Relaxed structures: Fd-3m MgCu2(111) on I4/mcm CuAl2(110)

1 cell of MgCu2(111) on 1 of CuAl2(110), with [1-10] along [001]; the film is strained by −0.3% and −2.4% in the plane and +1.1% along its normal. The learned potential PET-MAD placed the film on the substrate, for up to three pairs of terminations. DFT then relaxed up to 6 Å on each side of the interface, with the rest of the substrate held and the rest of the film rigid, and the same atoms of each slab alone.

The interface (12 Al, 18 Cu and 6 Mg atoms), relaxed in r2SCAN+rVV10:
36
Lattice="4.7912 0 0 2.3956 4.2355 0 0 0 38.4" pbc="T T F"
Al 4.788 2.121 7.693
Cu 1.197 0.002 8.132
Cu 3.594 0 8.128
Al 2.395 2.119 8.841
Al 4.79 0.754 10.234
Al 4.79 3.489 10.233
Al 2.396 2.118 11.568
Cu 1.198 0 12.32
Cu 3.593 0 12.32
Al 4.791 2.118 13.089
Al 2.401 0.75 14.429
Al 2.413 3.44 14.401
Al 4.818 2.04 15.749
Cu 3.598 4.179 16.518
Cu 6.029 4.186 16.515
Al 2.419 1.844 17.806
Al 4.814 3.117 18.287
Al 4.807 0.317 18.904
Cu 3.602 2.37 20.214
Cu 6.021 2.373 20.208
Cu 2.412 0.274 20.287
Mg 4.81 0.267 21.782
Cu 2.414 1.69 22.288
Mg 4.806 3.075 22.772
Cu 1.214 0.956 24.297
Cu 3.61 0.953 24.295
Cu 2.411 3.081 24.301
Mg 4.807 3.073 25.826
Cu 4.806 0.24 26.316
Mg 2.41 1.644 26.805
Cu 4.802 1.643 28.322
Cu 3.605 3.76 28.322
Cu 6 3.761 28.318
Mg 2.409 1.645 29.804
Cu 4.806 3.049 30.33
Mg 4.804 0.221 30.788

The strained slab of Fd-3m MgCu2(111) alone (12 Cu and 6 Mg atoms), relaxed in r2SCAN+rVV10:
18
Lattice="4.7912 0 0 2.3956 4.2355 0 0 0 24" pbc="T T F"
Cu 2.398 0.246 6.827
Cu 3.613 2.391 6.843
Cu 5.981 2.388 6.83
Mg 4.795 0.261 8.108
Cu 2.405 1.666 8.749
Mg 4.79 3.069 9.256
Cu 1.198 0.948 10.728
Cu 3.595 0.947 10.729
Cu 2.395 3.069 10.728
Mg 4.801 3.07 12.236
Cu 4.801 0.237 12.726
Mg 2.404 1.642 13.215
Cu 4.797 1.64 14.732
Cu 3.6 3.757 14.732
Cu 5.995 3.758 14.728
Mg 2.403 1.643 16.214
Cu 4.801 3.047 16.74
Mg 4.799 0.218 17.198

The interface (12 Al, 18 Cu and 6 Mg atoms), relaxed in r2SCAN+rVV10:
36
Lattice="4.7912 0 0 2.3956 4.2355 0 0 0 38.4" pbc="T T F"
Al 4.783 0.748 7.625
Al 4.786 3.497 7.623
Al 2.391 2.121 8.874
Cu 1.195 0.005 9.759
Cu 3.589 0.005 9.762
Al 4.786 2.123 10.462
Al 2.392 0.781 11.858
Al 2.393 3.469 11.856
Al 4.791 2.118 13.182
Cu 1.194 0.001 13.948
Cu 3.589 0.005 13.95
Al 2.391 2.123 14.638
Al 4.801 0.755 16.069
Al 4.802 3.459 16.058
Al 2.435 2.107 17.29
Cu 1.268 0.038 18.137
Cu 6.052 4.166 18.156
Al 4.673 2.084 18.9
Cu 2.165 2.02 19.845
Cu 0.602 0.034 20.433
Cu 5.359 4.001 20.445
Mg 4.19 1.913 21.843
Cu 1.846 3.208 22.3
Mg 1.809 0.435 22.873
Cu 4.215 0.387 24.34
Cu 5.412 2.512 24.337
Cu 3.017 2.507 24.357
Mg 1.824 0.392 25.87
Cu 4.219 1.794 26.36
Mg 1.823 3.199 26.849
Cu 0.623 1.079 28.367
Cu 3.018 1.08 28.362
Cu 4.216 3.197 28.366
Mg 1.822 3.2 29.848
Cu 1.824 0.368 30.374
Mg 4.218 1.775 30.832

The interface (12 Al, 18 Cu and 6 Mg atoms), relaxed in r2SCAN+rVV10:
36
Lattice="4.7912 0 0 2.3956 4.2355 0 0 0 35.84" pbc="T T F"
Al 4.783 0.748 6.54
Al 4.786 3.497 6.538
Al 2.391 2.121 7.789
Cu 1.195 0.005 8.674
Cu 3.589 0.005 8.677
Al 4.786 2.123 9.377
Al 2.392 0.781 10.773
Al 2.393 3.469 10.77
Al 4.791 2.118 12.097
Cu 1.199 0.003 12.853
Cu 3.594 0.001 12.865
Al 2.398 2.119 13.519
Al 4.801 0.725 14.979
Al 4.782 3.507 14.967
Al 2.402 2.124 16.105
Cu 1.2 0.014 17.176
Cu 3.598 0.013 17.171
Al 4.798 2.123 17.353
Mg 2.4 2.106 18.953
Cu 4.788 3.544 19.338
Mg 4.799 0.663 19.927
Cu 2.401 0.696 21.39
Cu 3.603 2.811 21.376
Cu 5.992 2.814 21.374
Mg 4.804 0.691 22.901
Cu 2.407 2.102 23.408
Mg 4.802 3.507 23.902
Cu 1.219 1.392 25.423
Cu 3.61 1.39 25.422
Cu 2.415 3.506 25.421
Mg 4.81 3.5 26.897
Cu 4.809 0.676 27.409
Mg 2.413 2.076 28.033
Cu 4.807 2.094 29.349
Cu 3.623 4.182 29.345
Cu 5.993 4.182 29.345

The strained slab of Fd-3m MgCu2(111) alone (12 Cu and 6 Mg atoms), relaxed in r2SCAN+rVV10:
18
Lattice="4.7912 0 0 2.3956 4.2355 0 0 0 24" pbc="T T F"
Mg 2.391 2.108 6.819
Cu 4.79 3.52 7.263
Mg 4.79 0.683 7.8
Cu 2.396 0.686 9.271
Cu 3.594 2.804 9.267
Cu 5.988 2.804 9.271
Mg 4.792 0.684 10.773
Cu 2.4 2.092 11.271
Mg 4.799 3.499 11.777
Cu 1.214 1.385 13.271
Cu 3.605 1.383 13.27
Cu 2.409 3.499 13.269
Mg 4.804 3.493 14.745
Cu 4.803 0.669 15.258
Mg 2.407 2.069 15.881
Cu 4.802 2.087 17.197
Cu 3.617 4.175 17.193
Cu 5.988 4.175 17.193
